Relaxed structures from a DFT study of an O vacancy near the interface of amorphous HfO2 on amorphous InGaZnO4

They can include metastable forms and reference structures, such as a clean host or a free molecule. Learned potentials proposed many of the starting structures, and made any amorphous part.

A reaction's end (Ga20H2Hf40In20O159Zn20), relaxed in r2SCAN:
261
Lattice="11 0 0 0 11 0 0 0 26.3517" pbc="T T T"
O 7.863 1.031 0.027
O 5.98 8.405 0.043
In 1.658 9.332 0.222
O 5.16 0.087 0.442
O 4.257 5.756 0.426
Ga 0.841 4.316 0.75
O 3.373 8.3 0.687
O 10.277 5.533 0.793
Zn 5.239 2.028 1.04
In 9.461 2.177 0.951
O 0.19 7.94 1.076
O 7.559 9.77 1.508
Zn 6.963 7.543 1.561
O 7.147 5.442 1.687
In 4.809 9.586 1.834
O 0.716 10.301 1.827
In 9.659 9.594 1.861
In 1.855 1.05 1.964
O 0.735 2.854 2.023
O 1.79 5.39 1.973
Zn 7.258 0.582 2.112
O 3.65 2.151 2.204
Ga 8.96 5.52 2.242
O 8.792 7.481 2.225
O 6.671 2.427 2.322
In 3.607 6.603 2.294
Ga 0.636 6.806 2.469
O 9.26 0.789 2.607
O 9.202 3.659 2.663
O 5.349 7.765 2.761
O 3.172 10.451 2.844
Zn 2.931 3.757 2.936
Zn 6.191 4.204 2.916
O 1.96 7.848 3.137
O 4.487 4.882 3.423
O 5.816 10.874 3.398
O 10.426 5.952 3.598
Ga 1.572 9.627 3.601
Zn 4.197 0.933 3.752
In 0.085 3.874 3.83
Zn 8.132 2.484 3.918
O 10.344 9.298 3.912
O 1.199 0.619 4.096
O 7.673 6.012 4.489
In 9.127 7.624 4.517
In 10.172 0.381 4.623
O 1.981 4.046 4.6
In 5.792 7.233 4.756
O 3.666 6.824 4.915
O 7.307 8.693 4.945
Ga 6.812 10.413 4.855
O 6.711 3.328 5.003
O 8.139 0.734 5.2
O 10.171 2.639 5.206
O 3.702 1.749 5.405
O 2.046 9.437 5.449
In 3.679 4.803 5.566
Ga 7.267 4.85 5.874
In 1.999 0.633 6.119
Zn 5.383 2.205 6.102
Ga 2.993 8.007 6.117
O 5.96 0.11 6.343
O 5.652 5.66 6.31
O 9.932 7.537 6.464
O 10.95 10.767 6.519
O 4.761 8.478 6.688
Zn 0.39 8.824 6.793
Ga 10.627 3.066 6.958
Ga 7.734 1.005 7.087
O 0.089 4.785 7.393
O 8.341 4.912 7.375
O 1.84 7.447 7.422
Ga 4.872 10.141 7.48
O 0.984 1.936 7.65
O 3.302 4.495 7.598
Ga 9.773 6.111 7.569
O 6.457 2.272 7.707
Zn 5.568 6.996 7.74
O 3.139 10.731 7.72
O 9.183 2.185 7.781
O 8.464 10.603 8.04
Zn 1.756 5.609 8.069
In 10.38 0.426 8.494
O 7.225 7.294 8.689
In 7.794 3.498 8.926
O 0.591 9.555 8.86
O 5.734 10.394 9.073
Zn 2.038 2.257 9.19
Ga 4.209 4.516 9.284
O 4.542 6.431 9.277
O 10.307 6.658 9.317
In 7.603 9.211 9.291
Ga 2.382 9.981 9.253
Zn 5.525 1.391 9.427
O 3.944 2.646 9.563
O 3.655 8.873 9.974
O 6.096 4.464 10.082
O 2.438 5.363 10.139
Ga 10.932 8.305 10.067
O 2.193 0.432 10.332
O 7.177 1.993 10.291
O 10.048 0.96 10.5
O 9.106 3.945 10.534
In 6.379 6.571 10.533
Ga 3.186 7.118 10.541
O 9.323 8.998 10.656
Ga 9.697 5.663 10.758
O 1.356 2.709 11.004
Ga 4.941 9.836 11.041
O 1.424 7.871 11.089
O 6.506 8.737 11.138
In 8.185 0.523 11.332
O 5.152 0.65 11.348
Zn 0.643 0.581 11.545
In 3.444 1.778 11.576
Ga 1.759 4.373 11.648
O 8.235 6.371 11.622
Zn 6.717 3.264 11.735
O 0.036 5.177 11.929
O 4.586 6.69 11.923
O 3.566 3.856 12.139
In 9.867 3.117 12.343
In 8.605 8.389 12.57
O 0.418 9.977 12.647
O 4.211 9.365 12.707
O 7.938 2.093 12.911
Ga 4.526 5.151 12.898
Ga 1.1 8.308 12.951
O 8.249 10.469 13.148
O 10.841 1.56 13.28
O 6.235 4.441 13.255
Zn 5.516 8.133 13.291
O 2.793 1.025 13.411
O 10.44 7.466 13.386
O 2.034 6.669 13.468
O 1.306 3.936 13.595
Zn 7.824 5.718 13.612
O 7.208 7.531 13.807
Zn 10.249 10.712 13.921
O 9.426 4.524 13.996
Hf 0.239 5.676 14.086
Zn 3.331 10.271 14.099
Hf 1.504 2.137 14.427
Hf 7.56 0.957 14.664
O 4.261 5.41 14.751
O 1.923 8.83 14.763
O 5.75 2.257 15.168
Hf 3.007 7.043 15.244
O 4.72 8.121 15.185
Hf 5.704 4.214 15.451
O 9.102 10.883 15.523
O 0.824 0.364 15.602
O 7.362 5.295 15.718
O 6.189 10.83 15.691
O 8.547 2.361 15.758
O 1.667 5.571 15.85
O 2.97 2.599 15.876
O 0.196 2.872 15.914
O 10.225 6.012 15.908
O 3.576 10.585 16.061
Hf 9.293 4.243 16.201
Hf 4.552 1.248 16.523
Hf 10.164 1.208 16.644
Hf 5.714 9.076 16.589
Hf 1.393 9.712 16.641
O 7.506 8.16 16.662
O 10.877 8.299 17.01
O 2.471 7.787 17.14
Hf 0.619 6.418 17.407
Hf 1.784 3.37 17.452
O 5.529 4.36 17.458
Hf 6.977 6.3 17.592
O 10.848 4.272 17.73
O 5.215 7.307 17.774
Hf 9.074 8.934 17.863
O 10.481 10.611 17.867
O 8.352 4.714 17.953
O 5.896 1.385 18.068
O 9.322 1.977 18.341
O 3.506 2.241 18.284
O 2.306 10.225 18.309
O 1.061 1.838 18.447
O 2.098 5.162 18.546
O 5.078 9.78 18.47
O 7.925 10.427 18.516
O 8.194 7.322 18.87
Hf 3.516 8.398 18.983
Hf 5.348 3.093 19.156
O 10.615 6.196 19.215
Hf 9.665 3.815 19.372
H 5.904 6.124 19.516
Hf 2.525 0.827 19.585
Hf 9.601 0.432 19.67
H 6.489 5.674 19.703
O 1.616 7.821 19.66
Hf 6.232 10.977 19.699
O 9.924 8.991 19.855
O 7.098 3.153 20.074
Hf 1.309 5.778 20.341
O 4.786 1.346 20.405
O 0.553 0.202 20.544
O 4.145 7.302 20.521
O 0.41 4.011 20.63
Hf 9.262 7.021 20.603
O 3.055 9.909 20.574
O 4.378 4.026 20.699
O 8.774 5.054 20.703
O 9.727 2.176 20.796
O 7.964 0.194 20.885
Hf 0.779 9.16 20.999
O 2.349 2.051 21.264
O 5.922 9.751 21.375
O 0.044 7.113 21.672
Hf 0.44 2.225 21.842
Hf 7.559 3.844 21.932
Hf 4.373 5.762 21.889
O 7.954 7.791 21.895
O 6.337 5.442 22.081
O 2.29 5.875 22.073
Hf 4.164 2.342 22.304
Hf 4.095 9.307 22.317
Hf 7.887 9.786 22.392
O 10.031 9.623 22.451
O 2.021 8.702 22.554
O 4.083 0.259 22.811
O 6.159 2.593 22.869
O 4.921 7.458 23.133
O 8.488 5.305 23.234
O 8.734 2.765 23.305
O 3.995 4.247 23.26
O 0.63 0.788 23.401
O 0.426 3.363 23.504
Hf 1.334 7.024 23.495
Hf 7.091 6.78 23.584
O 8.476 0.081 23.978
O 7.143 8.822 24.045
O 3.219 2.064 24.239
Hf 10.358 10.421 24.349
Hf 9.724 4.228 24.392
O 6.091 0.33 24.524
O 10.829 6.052 24.495
O 3.829 9.332 24.529
Hf 7.272 1.998 24.602
O 2.785 6.419 24.686
O 5.731 5.79 24.836
O 0.524 8.624 24.845
Hf 4.105 0.282 24.917
Hf 1.211 1.991 25.013
Hf 3.994 4.326 25.266
O 8.196 6.63 25.426
Hf 4.427 7.442 25.382
O 5.484 2.988 25.701
O 8.205 3.594 25.677
Hf 7.224 10.028 25.777
O 10.775 0.735 25.855
Hf 10.003 7.267 25.905
O 9.25 9.286 25.884
O 10.746 3.236 25.96
O 2.23 3.665 26.016
O 2.357 0.425 26.13
Zn 6.977 5.033 26.175

A reaction's end (Ga20H2Hf40In20O159Zn20), relaxed in r2SCAN:
261
Lattice="11 0 0 0 11 0 0 0 26.3517" pbc="T T T"
O 7.869 1.061 0.06
O 6.051 8.413 0.126
In 1.729 9.329 0.24
O 4.37 5.729 0.442
O 5.184 0.1 0.462
Ga 0.871 4.356 0.723
O 3.439 8.281 0.678
In 9.528 2.186 0.885
O 10.386 5.618 0.917
Zn 5.242 2.035 1
O 0.212 7.98 1.129
O 7.627 9.796 1.547
Zn 6.977 7.512 1.612
O 7.183 5.439 1.693
In 4.846 9.582 1.824
O 0.745 10.314 1.849
In 1.882 1.059 1.905
In 9.698 9.581 1.866
O 0.75 2.857 1.985
O 1.847 5.377 1.996
Zn 7.274 0.617 2.074
O 3.661 2.165 2.196
In 3.638 6.614 2.226
Ga 8.993 5.527 2.255
O 8.787 7.471 2.313
O 6.629 2.439 2.353
Ga 0.649 6.779 2.478
O 9.261 0.878 2.65
O 9.225 3.678 2.651
O 5.359 7.763 2.8
O 3.201 10.459 2.829
Zn 2.95 3.786 2.896
Zn 6.193 4.222 2.901
O 1.983 7.84 3.135
O 5.844 10.877 3.398
O 4.51 4.886 3.466
Ga 1.616 9.63 3.579
Zn 4.224 0.951 3.718
O 10.462 5.945 3.659
In 0.102 3.855 3.798
Zn 8.151 2.46 3.854
O 10.334 9.307 3.929
O 1.227 0.629 4.101
O 7.668 5.993 4.533
In 9.126 7.617 4.527
In 10.194 0.39 4.602
O 1.995 3.998 4.587
In 5.789 7.192 4.769
Ga 6.834 10.387 4.84
O 3.669 6.813 4.946
O 6.773 3.27 5.035
O 7.293 8.661 4.988
O 8.169 0.68 5.232
O 10.191 2.643 5.199
O 3.739 1.74 5.401
O 2.07 9.441 5.438
In 3.651 4.798 5.557
Ga 7.269 4.812 5.891
In 2.023 0.625 6.098
Zn 5.432 2.159 6.074
Ga 2.993 8.007 6.121
O 5.968 0.084 6.329
O 5.64 5.6 6.319
O 9.914 7.524 6.482
O 10.962 10.744 6.503
O 4.758 8.457 6.709
Zn 0.388 8.803 6.78
Ga 10.626 3.057 6.948
Ga 7.737 0.966 7.091
O 0.078 4.77 7.418
O 8.344 4.881 7.39
O 1.822 7.431 7.399
Ga 4.876 10.128 7.471
O 0.995 1.925 7.608
O 3.282 4.482 7.578
Ga 9.761 6.096 7.585
O 6.465 2.234 7.711
Zn 5.55 6.951 7.736
O 3.141 10.712 7.711
O 9.191 2.157 7.768
Zn 1.745 5.606 8.093
O 8.458 10.58 8.071
In 10.396 0.389 8.451
O 7.198 7.245 8.685
O 0.589 9.528 8.839
In 7.794 3.453 8.932
O 5.75 10.389 9.043
Zn 2.02 2.26 9.165
Ga 4.2 4.507 9.262
O 4.51 6.418 9.261
O 10.263 6.669 9.323
In 7.562 9.166 9.258
Ga 2.375 9.975 9.257
Zn 5.501 1.365 9.441
O 3.932 2.645 9.543
O 6.093 4.445 10
O 3.642 8.879 9.996
O 2.396 5.372 10.098
Ga 10.894 8.324 10.077
O 2.146 0.444 10.287
O 7.175 1.932 10.29
O 10.083 0.911 10.423
O 9.065 3.937 10.548
Ga 3.153 7.113 10.543
In 6.328 6.56 10.557
O 9.268 9.016 10.611
Ga 9.647 5.666 10.765
O 1.331 2.731 10.944
O 1.394 7.883 11.068
O 6.488 8.744 11.087
Ga 4.919 9.807 11.104
O 5.059 0.637 11.311
In 8.299 0.599 11.37
Zn 0.645 0.579 11.565
In 3.385 1.806 11.568
Ga 1.707 4.385 11.629
O 8.186 6.388 11.6
Zn 6.713 3.261 11.719
O 0.013 5.197 11.895
O 4.539 6.706 11.878
O 3.495 3.886 12.116
In 9.865 3.184 12.41
In 8.57 8.394 12.557
O 0.29 9.924 12.569
O 4.228 9.367 12.78
O 7.925 2.114 12.896
Ga 4.459 5.184 12.889
Ga 1.053 8.292 12.958
O 8.092 10.453 13.043
O 6.163 4.465 13.129
O 10.78 1.528 13.198
O 2.65 0.98 13.323
O 10.388 7.449 13.344
O 2.014 6.66 13.439
Zn 5.506 8.197 13.492
O 1.195 3.888 13.577
Zn 7.744 5.703 13.663
O 7.197 7.539 13.813
O 9.412 4.555 13.951
Zn 10.261 10.685 13.952
Hf 0.223 5.687 14.109
Zn 3.259 10.276 14.128
Hf 1.435 2.099 14.454
Hf 7.43 0.94 14.645
O 4.25 5.481 14.714
O 1.84 8.816 14.735
O 5.668 2.249 15.111
Hf 2.982 7.1 15.266
O 4.716 8.147 15.334
O 8.98 10.864 15.406
O 0.674 0.291 15.516
Hf 5.641 4.222 15.468
O 7.356 5.089 15.586
O 8.451 2.326 15.728
O 6.067 10.785 15.698
O 2.897 2.597 15.821
O 1.655 5.617 15.836
O 0.123 2.779 15.931
O 10.203 5.997 15.886
O 3.329 10.673 16.034
Hf 9.177 4.258 16.177
Hf 4.506 1.194 16.49
Hf 10.021 1.152 16.578
Hf 1.317 9.715 16.702
Hf 5.84 8.988 16.78
O 7.58 8.179 16.86
O 2.414 7.834 17.141
O 10.812 8.252 17.123
O 5.345 4.341 17.424
Hf 0.589 6.395 17.431
Hf 1.77 3.353 17.455
O 10.893 4.336 17.642
O 10.479 10.601 17.844
O 8.331 4.648 17.94
O 5.857 1.375 17.994
O 5.125 7.346 17.976
Hf 9.051 8.771 18.121
O 3.464 2.223 18.216
O 9.345 2.006 18.295
O 2.261 10.26 18.341
Hf 6.673 6.009 18.421
O 5.1 9.874 18.537
O 1.026 1.992 18.65
O 2.107 5.139 18.562
O 7.975 10.425 18.601
Hf 3.527 8.506 19.026
Hf 5.26 3.027 19.104
O 8.116 7.205 19.183
Hf 9.823 3.82 19.296
O 10.578 6.119 19.315
H 6.478 4.473 19.497
Hf 9.654 0.454 19.644
Hf 2.536 0.846 19.668
O 1.642 7.786 19.688
Hf 6.338 0.174 19.784
O 9.985 8.894 19.996
H 5.818 6.193 20.086
O 6.866 2.279 20.179
O 4.532 1.266 20.352
Hf 1.373 5.785 20.369
O 0.497 0.201 20.623
O 8.607 4.805 20.552
O 2.947 9.957 20.628
O 4.423 3.927 20.748
O 0.409 4.055 20.728
O 4.154 7.669 20.74
O 9.668 2.236 20.766
Hf 9.262 6.735 20.911
O 8.149 0.12 20.963
Hf 0.78 9.135 21.047
O 2.281 2.09 21.339
O 5.975 9.929 21.472
Hf 7.473 3.499 21.671
Hf 4.63 5.817 21.735
O 0.163 7.039 21.756
Hf 0.377 2.254 21.852
O 7.881 7.838 21.862
O 2.513 5.916 22.007
Hf 4.12 2.362 22.299
O 6.518 5.209 22.27
Hf 4.14 9.26 22.267
Hf 7.905 9.773 22.43
O 2.06 8.704 22.626
O 10.07 9.541 22.596
O 4.008 0.264 22.832
O 6.13 2.418 22.874
O 8.994 5.717 22.879
O 5.087 7.407 23.121
O 8.649 2.954 23.229
O 4.121 4.302 23.218
O 0.612 0.827 23.444
O 0.376 3.402 23.51
Hf 1.503 6.977 23.469
Hf 7.271 6.717 23.563
O 8.523 0.134 24.027
O 7.274 8.746 24.152
O 3.253 2.144 24.287
Hf 9.68 4.432 24.332
Hf 10.405 10.431 24.382
O 3.958 9.291 24.515
O 6.121 0.303 24.555
Hf 7.296 2.004 24.573
O 0.091 6.026 24.631
O 2.953 6.361 24.696
Hf 4.121 0.269 24.867
O 5.886 5.84 24.886
O 0.604 8.632 24.9
Hf 1.194 2.084 24.995
Hf 4.003 4.356 25.195
O 8.478 6.324 25.293
Hf 4.58 7.432 25.335
O 8.246 3.592 25.62
O 5.565 3.062 25.719
Hf 7.267 10.035 25.803
O 10.79 0.833 25.92
O 10.744 3.372 25.92
Hf 10.143 7.28 25.89
O 9.302 9.267 25.925
O 2.261 3.701 26.018
O 2.376 0.401 26.108
Zn 6.889 4.858 26.234

A reaction's end (Ga20H2Hf40In20O159Zn20), relaxed in r2SCAN:
261
Lattice="11 0 0 0 11 0 0 0 26.3517" pbc="T T T"
O 7.861 1.032 0.028
O 5.978 8.405 0.042
In 1.658 9.332 0.222
O 5.158 0.087 0.441
O 4.255 5.756 0.426
O 3.372 8.3 0.687
Ga 0.84 4.316 0.75
O 10.276 5.533 0.794
Zn 5.239 2.027 1.04
In 9.461 2.176 0.951
O 0.189 7.94 1.076
O 7.557 9.769 1.508
Zn 6.963 7.542 1.56
O 7.146 5.442 1.688
In 4.808 9.586 1.834
O 0.715 10.301 1.827
In 9.658 9.594 1.862
In 1.854 1.049 1.964
O 0.733 2.853 2.023
O 1.789 5.39 1.974
Zn 7.258 0.582 2.113
O 3.649 2.151 2.204
Ga 8.959 5.519 2.243
O 8.791 7.481 2.224
O 6.669 2.426 2.324
In 3.607 6.602 2.295
Ga 0.635 6.806 2.469
O 9.259 0.789 2.607
O 9.201 3.659 2.663
O 5.349 7.764 2.761
O 3.172 10.451 2.843
Zn 2.931 3.756 2.936
Zn 6.191 4.204 2.917
O 1.959 7.847 3.137
O 4.487 4.881 3.424
O 5.815 10.873 3.398
O 10.425 5.952 3.598
Ga 1.572 9.626 3.601
Zn 4.197 0.933 3.752
In 0.085 3.874 3.831
Zn 8.131 2.483 3.919
O 10.343 9.297 3.912
O 1.199 0.618 4.096
O 7.673 6.011 4.489
In 9.127 7.624 4.518
In 10.172 0.381 4.624
O 1.981 4.045 4.6
In 5.792 7.232 4.756
O 3.666 6.824 4.914
O 7.306 8.692 4.945
Ga 6.812 10.412 4.855
O 6.711 3.327 5.003
O 8.139 0.734 5.2
O 10.172 2.638 5.206
O 3.703 1.749 5.405
O 2.047 9.436 5.449
In 3.678 4.803 5.566
Ga 7.267 4.849 5.874
In 1.999 0.632 6.12
Zn 5.383 2.203 6.103
Ga 2.994 8.007 6.117
O 5.96 0.109 6.343
O 5.652 5.66 6.309
O 9.933 7.536 6.464
O 10.951 10.766 6.52
O 4.762 8.477 6.687
Zn 0.391 8.823 6.793
Ga 10.628 3.064 6.959
Ga 7.735 1.003 7.087
O 0.091 4.784 7.391
O 8.342 4.912 7.374
O 1.84 7.445 7.422
Ga 4.873 10.139 7.481
O 3.303 4.493 7.598
Ga 9.774 6.109 7.568
O 0.985 1.934 7.651
O 6.459 2.271 7.707
Zn 5.569 6.996 7.74
O 3.14 10.73 7.72
O 9.184 2.183 7.782
O 8.465 10.601 8.038
Zn 1.757 5.607 8.071
In 10.38 0.424 8.495
O 7.226 7.295 8.689
In 7.796 3.498 8.926
O 0.592 9.553 8.86
O 5.735 10.393 9.073
Zn 2.041 2.255 9.19
Ga 4.211 4.514 9.283
O 4.543 6.43 9.276
O 10.31 6.655 9.316
In 7.606 9.21 9.292
Ga 2.384 9.979 9.253
Zn 5.527 1.389 9.427
O 3.946 2.644 9.562
O 3.657 8.872 9.973
O 6.098 4.464 10.081
O 2.438 5.362 10.138
Ga 10.934 8.302 10.066
O 2.196 0.43 10.332
O 7.178 1.995 10.292
O 10.047 0.958 10.502
O 9.112 3.943 10.531
In 6.38 6.57 10.533
Ga 3.188 7.116 10.54
O 9.326 8.993 10.657
Ga 9.699 5.661 10.758
O 1.358 2.706 11.004
Ga 4.942 9.835 11.041
O 1.426 7.869 11.089
O 6.507 8.735 11.138
In 8.182 0.521 11.333
O 5.154 0.649 11.348
Zn 0.644 0.581 11.544
In 3.447 1.776 11.576
Ga 1.761 4.37 11.647
O 8.237 6.368 11.621
Zn 6.716 3.262 11.737
O 0.039 5.175 11.929
O 4.587 6.688 11.922
O 3.569 3.855 12.135
In 9.867 3.114 12.341
In 8.608 8.387 12.571
O 0.426 9.978 12.649
O 4.212 9.364 12.707
O 7.94 2.091 12.911
Ga 4.526 5.15 12.898
Ga 1.103 8.308 12.951
O 8.255 10.467 13.151
O 10.846 1.56 13.281
O 6.235 4.44 13.255
Zn 5.518 8.132 13.29
O 2.801 1.025 13.415
O 10.442 7.465 13.385
O 2.035 6.67 13.47
O 1.312 3.937 13.593
Zn 7.825 5.715 13.61
O 7.21 7.528 13.805
Zn 10.252 10.712 13.92
O 9.427 4.523 13.995
Hf 0.241 5.674 14.084
Zn 3.333 10.269 14.101
Hf 1.509 2.138 14.426
Hf 7.567 0.956 14.667
O 4.26 5.408 14.751
O 1.925 8.831 14.766
O 5.756 2.257 15.169
Hf 3.007 7.041 15.246
O 4.721 8.116 15.183
Hf 5.704 4.214 15.451
O 9.112 10.885 15.525
O 0.833 0.366 15.606
O 7.362 5.296 15.717
O 6.199 10.831 15.693
O 8.554 2.361 15.759
O 2.975 2.599 15.876
O 0.203 2.874 15.913
O 1.668 5.567 15.852
O 10.226 6.012 15.905
O 3.594 10.577 16.064
Hf 9.292 4.245 16.201
Hf 4.556 1.25 16.523
Hf 10.173 1.212 16.648
Hf 5.704 9.082 16.587
Hf 1.389 9.709 16.642
O 7.499 8.165 16.662
O 10.873 8.299 17.01
O 2.468 7.786 17.142
Hf 1.785 3.372 17.45
Hf 0.616 6.418 17.407
O 5.527 4.361 17.457
Hf 6.973 6.304 17.59
O 10.845 4.271 17.731
O 5.209 7.309 17.774
Hf 9.07 8.937 17.86
O 10.482 10.61 17.868
O 8.35 4.717 17.953
O 5.895 1.387 18.069
O 9.321 1.977 18.342
O 3.505 2.243 18.286
O 2.306 10.225 18.307
O 1.059 1.836 18.439
O 2.096 5.163 18.547
O 5.077 9.78 18.474
O 7.924 10.431 18.518
O 8.191 7.325 18.869
Hf 3.515 8.399 18.985
Hf 5.347 3.095 19.156
O 10.613 6.199 19.214
Hf 9.659 3.815 19.372
H 5.902 6.123 19.514
Hf 2.521 0.828 19.582
Hf 9.598 0.431 19.671
H 6.487 5.675 19.701
O 1.615 7.822 19.662
Hf 6.231 10.978 19.701
O 9.922 8.994 19.854
O 7.099 3.157 20.072
Hf 1.304 5.778 20.341
O 4.787 1.349 20.407
O 0.552 0.203 20.543
O 4.145 7.31 20.526
O 0.406 4.01 20.629
Hf 9.259 7.024 20.601
O 3.052 9.911 20.574
O 4.378 4.029 20.699
O 8.774 5.057 20.705
O 9.725 2.176 20.797
O 7.962 0.196 20.887
Hf 0.778 9.161 20.999
O 2.348 2.053 21.261
O 5.921 9.752 21.377
O 0.041 7.115 21.671
Hf 0.438 2.225 21.841
Hf 7.557 3.846 21.933
Hf 4.371 5.763 21.889
O 7.953 7.792 21.896
O 6.335 5.445 22.081
O 2.288 5.877 22.072
Hf 4.162 2.342 22.303
Hf 4.093 9.307 22.316
Hf 7.885 9.787 22.393
O 10.03 9.625 22.451
O 2.019 8.703 22.554
O 4.081 0.26 22.811
O 6.157 2.595 22.87
O 4.92 7.459 23.136
O 8.485 5.305 23.237
O 8.732 2.766 23.305
O 3.993 4.248 23.259
O 0.629 0.789 23.401
O 0.425 3.363 23.503
Hf 1.331 7.025 23.495
Hf 7.089 6.782 23.585
O 8.474 0.082 23.979
O 7.142 8.823 24.046
O 3.218 2.065 24.239
Hf 10.357 10.422 24.35
Hf 9.722 4.228 24.392
O 6.09 0.33 24.523
O 10.826 6.053 24.495
O 3.827 9.333 24.529
Hf 7.271 1.999 24.602
O 2.783 6.42 24.685
O 5.729 5.79 24.837
O 0.523 8.624 24.845
Hf 4.104 0.282 24.916
Hf 1.21 1.992 25.013
Hf 3.993 4.325 25.266
O 8.194 6.631 25.428
Hf 4.425 7.442 25.383
O 5.483 2.988 25.702
O 8.205 3.593 25.677
Hf 7.222 10.029 25.777
O 10.774 0.737 25.855
Hf 10.001 7.267 25.906
O 9.249 9.287 25.885
O 10.745 3.236 25.96
O 2.228 3.665 26.016
O 2.355 0.425 26.129
Zn 6.975 5.033 26.175
